Relaxed crystal structures

BaCaFeN2 (C2/m), relaxed in r2SCAN:
{"group": "C2/m", "cell": {"a": 12.513, "b": 4.983, "c": 8.277, "beta": 130.35}, "sites": [["Ba", "4i", 0.0765, 0, 0.3563], ["Ca", "4i", 0.3089, 0, 0.1631], ["Fe", "4i", 0.3745, 0, 0.8845], ["N", "4i", 0.1919, 0, 0.7842], ["N", "4i", 0.4917, 0, 0.8178]]}

Ca2FeN2 (C2/m), relaxed in r2SCAN:
{"group": "C2/m", "cell": {"a": 12.25, "b": 4.953, "c": 6.788, "beta": 130.74}, "sites": [["Ca", "4i", 0.0393, 0, 0.3134], ["Ca", "4i", 0.3221, 0, 0.2366], ["Fe", "4i", 0.3706, 0, 0.8655], ["N", "4i", 0.1876, 0, 0.7636], ["N", "4i", 0.4794, 0, 0.7612]]}

Ca3ZnN4 (P4/mmm), relaxed in r2SCAN:
{"group": "P4/mmm", "cell": {"a": 3.467, "c": 10.192}, "sites": [["Zn", "1a", 0, 0, 0], ["N", "2g", 0, 0, 0.1786], ["Ca", "2h", 0.5, 0.5, 0.2057], ["Ca", "1b", 0, 0, 0.5], ["N", "2h", 0.5, 0.5, 0.4372]]}

Ca4ZnN6 (I4/mmm), no spin, relaxed in r2SCAN:
{"group": "I4/mmm", "cell": {"a": 3.569, "c": 24.603}, "sites": [["Zn", "2a", 0, 0, 0], ["N", "4e", 0, 0, 0.0744], ["Ca", "4e", 0, 0, 0.1847], ["N", "4e", 0, 0, 0.2756], ["N", "4e", 0, 0, 0.3264], ["Ca", "4e", 0, 0, 0.4205]]}

Ca7Zn2N10 (I4/mmm), relaxed in r2SCAN:
{"group": "I4/mmm", "cell": {"a": 3.555, "c": 43.992}, "sites": [["Ca", "2a", 0, 0, 0], ["N", "4e", 0, 0, 0.0519], ["N", "4e", 0, 0, 0.0807], ["Ca", "4e", 0, 0, 0.1333], ["Ca", "4e", 0, 0, 0.2252], ["N", "4e", 0, 0, 0.2797], ["Zn", "4e", 0, 0, 0.3212], ["N", "4e", 0, 0, 0.3626], ["Ca", "4e", 0, 0, 0.4312], ["N", "4e", 0, 0, 0.4858]]}

Ca3N2 (I4/mmm), relaxed in r2SCAN:
{"group": "I4/mmm", "cell": {"a": 3.56, "c": 14.874}, "sites": [["Ca", "2a", 0, 0, 0], ["Ca", "4e", 0, 0, 0.3229], ["N", "4e", 0, 0, 0.1539]]}

Ca5Ti2N10 (I4/mmm), relaxed in r2SCAN:
{"group": "I4/mmm", "cell": {"a": 3.712, "c": 33.346}, "sites": [["Ca", "2a", 0, 0, 0], ["N", "4e", 0, 0, 0.0674], ["N", "4e", 0, 0, 0.1053], ["Ca", "4e", 0, 0, 0.1729], ["N", "4d", 0, 0.5, 0.25], ["Ti", "4e", 0, 0, 0.2719], ["N", "4e", 0, 0, 0.327], ["Ca", "4e", 0, 0, 0.4072], ["N", "4e", 0, 0, 0.4813]]}
